Relaxed surfaces of FeV3Co4 (Im-3m)

Miller indices refer to the conventional cell with roughly a = 5.7 Å. A slab's termination, or an adsorbate's site, needn't be the most stable one. Unless it was free, the lattice is the bulk crystal's, which may come from another functional.

A (110) slab (12 Co, 3 Fe and 9 V atoms, net moment 24.5 μB), relaxed in r2SCAN+rVV10 with the first 8 atoms held:
24
Lattice="4.9689 0 0 -1.6563 4.6847 0 0 0 24.7027" pbc="T T F"
Co 0.828 1.171 11.337
V 3.313 1.171 11.337
V 0 3.514 11.337
Co 2.484 3.514 11.337
Fe 0 0 13.366
Co 2.484 0 13.366
Co -0.828 2.342 13.366
V 1.656 2.342 13.366
V 3.317 1.168 7.224
V -0.005 3.517 7.224
Co 0.832 1.177 7.42
Co 2.48 3.508 7.42
V 0 0 9.318
Co 2.484 0 9.267
Co -0.828 2.342 9.267
Fe 1.656 2.342 9.334
Co 0.808 1.142 15.389
V 3.296 1.183 15.417
V 0.017 3.502 15.417
Co 2.505 3.542 15.389
Co 2.484 0 17.322
Co -0.828 2.342 17.322
Fe 1.656 2.342 17.382
V 0 0 17.486

A (211) slab (20 Co, 5 Fe and 15 V atoms, net moment 50 μB), relaxed in r2SCAN+rVV10 with the first 16 atoms held:
40
Lattice="4.9689 0 0 0 8.1141 0 0 0 25.1006" pbc="T T F"
Fe 1.656 0 10.794
Co 4.141 0 10.794
V 1.656 4.057 10.794
Co 4.141 4.057 10.794
V 0 2.029 11.965
Co 2.484 2.029 11.965
V 0 6.086 11.965
Co 2.484 6.086 11.965
Co 0.828 0 13.136
V 3.313 0 13.136
Co 0.828 4.057 13.136
Fe 3.313 4.057 13.136
V 1.656 2.029 14.307
Co 4.141 2.029 14.307
V 1.656 6.086 14.307
Co 4.141 6.086 14.307
V 1.675 2.015 7.317
V 1.675 6.099 7.317
Co 4.2 2.024 7.506
Co 4.2 6.09 7.506
V 0.066 0 8.307
Fe 0.052 4.057 8.433
Co 2.509 0 8.54
Co 2.508 4.057 8.489
V 3.306 2.035 9.59
V 3.306 6.079 9.59
Co 0.834 2.021 9.666
Co 0.834 6.094 9.666
Co 2.53 4.057 15.429
Fe 0.021 0 15.455
Co 2.481 0 15.459
V 0.018 4.057 15.484
Co 0.859 2.026 16.6
Co 0.859 6.088 16.6
V 3.318 2.002 16.775
V 3.318 6.112 16.775
Co 4.207 0 17.626
Co 4.213 4.057 17.645
Fe 1.747 4.057 17.661
V 1.762 0 17.846

A (321) slab (28 Co, 7 Fe and 21 V atoms, net moment 65.4 μB), relaxed in r2SCAN+rVV10 with the first 20 atoms held:
56
Lattice="4.9689 0 0 -1.6563 12.3945 0 0 0 25.294" pbc="T T F"
Fe 0 2.656 11.114
Co 2.484 2.656 11.114
Co -0.828 8.853 11.114
V 1.656 8.853 11.114
Co 0.828 0.443 11.88
V 3.313 0.443 11.88
V 0 6.64 11.88
Co 2.484 6.64 11.88
Co 0.828 4.427 12.647
V 3.313 4.427 12.647
Fe 0 10.624 12.647
Co 2.484 10.624 12.647
V 1.656 2.213 13.414
Co 4.141 2.213 13.414
Co 0.828 8.411 13.414
V 3.313 8.411 13.414
V 0 0 14.18
Co 2.484 0 14.18
Co -0.828 6.197 14.18
Fe 1.656 6.197 14.18
V -0.042 1.324 7.33
Co 2.502 1.283 7.527
V 0.016 5.289 8.062
Fe 1.636 11.515 8.1
Co -0.894 11.495 8.184
Co 2.538 5.27 8.282
V 3.356 3.14 8.688
V -0.001 9.249 8.759
Co 0.836 3.073 8.897
Co 2.476 9.315 8.907
Fe 3.349 7.1 9.545
V 1.609 0.871 9.554
Co 4.104 0.893 9.635
Co 0.869 7.105 9.593
V 1.642 4.891 10.319
V 3.267 11.049 10.336
Co 4.146 4.86 10.385
Co 0.771 11.043 10.368
Co -0.792 10.175 14.899
V -0.014 4.01 14.961
Co 2.496 3.998 14.951
V 1.664 10.167 14.953
Co 0.855 1.781 15.689
Fe 3.343 1.772 15.682
Co 2.486 7.953 15.658
V -0.006 7.892 15.845
Co 0.881 5.697 16.345
Co 2.502 11.943 16.415
V 3.37 5.802 16.616
V -0.004 11.927 16.595
Co 4.261 3.465 17.116
Fe 3.382 9.74 17.09
Co 0.885 9.755 17.062
V 1.724 3.569 17.269
Co 2.517 1.336 17.796
V 0.076 1.225 17.999

A (100) slab (16 Co, 4 Fe and 12 V atoms, net moment 44.3 μB), relaxed in r2SCAN+rVV10 with the first 16 atoms held:
32
Lattice="5.7376 0 0 0 5.7376 0 0 0 24.6007" pbc="T T F"
V 0 0 10.149
V 2.869 0 10.149
V 0 2.869 10.149
Fe 2.869 2.869 10.149
Co 1.434 1.434 11.583
Co 4.303 1.434 11.583
Co 1.434 4.303 11.583
Co 4.303 4.303 11.583
Fe 0 0 13.018
V 2.869 0 13.018
V 0 2.869 13.018
V 2.869 2.869 13.018
Co 1.434 1.434 14.452
Co 4.303 1.434 14.452
Co 1.434 4.303 14.452
Co 4.303 4.303 14.452
V 2.869 0 7.217
V 0 2.869 7.217
V 2.869 2.869 7.22
Fe 0 0 7.45
Co 1.432 1.432 8.753
Co 4.306 1.432 8.753
Co 1.432 4.306 8.753
Co 4.306 4.306 8.753
Fe 2.869 2.869 15.917
V 0 0 15.989
V 2.869 0 15.958
V 0 2.869 15.958
Co 1.429 1.429 17.182
Co 4.309 1.429 17.182
Co 1.429 4.309 17.182
Co 4.309 4.309 17.182
